Relaxed crystal structures

LaMnN3 (C2/m), relaxed in r2SCAN:
{"group": "C2/m", "cell": {"a": 11.072, "b": 4.191, "c": 7.062, "beta": 120.03}, "sites": [["La", "4i", 0.2258, 0, 0.2575], ["Mn", "4i", 0.042, 0, 0.6943], ["N", "4i", 0.1512, 0, 0.5449], ["N", "8j", 0.0847, 0.3508, 0.8817]]}

CsMnH3 (R-3m), relaxed in r2SCAN:
{"group": "R-3m", "cell": {"a": 6.227, "c": 21.011}, "sites": [["Cs", "3a", 0, 0, 0], ["Cs", "6c", 0, 0, 0.2102], ["Mn", "3b", 0, 0, 0.5], ["Mn", "6c", 0, 0, 0.38], ["H", "9e", 0.5, 0, 0], ["H", "18h", 0.2112, 0.7888, 0.1156]]}
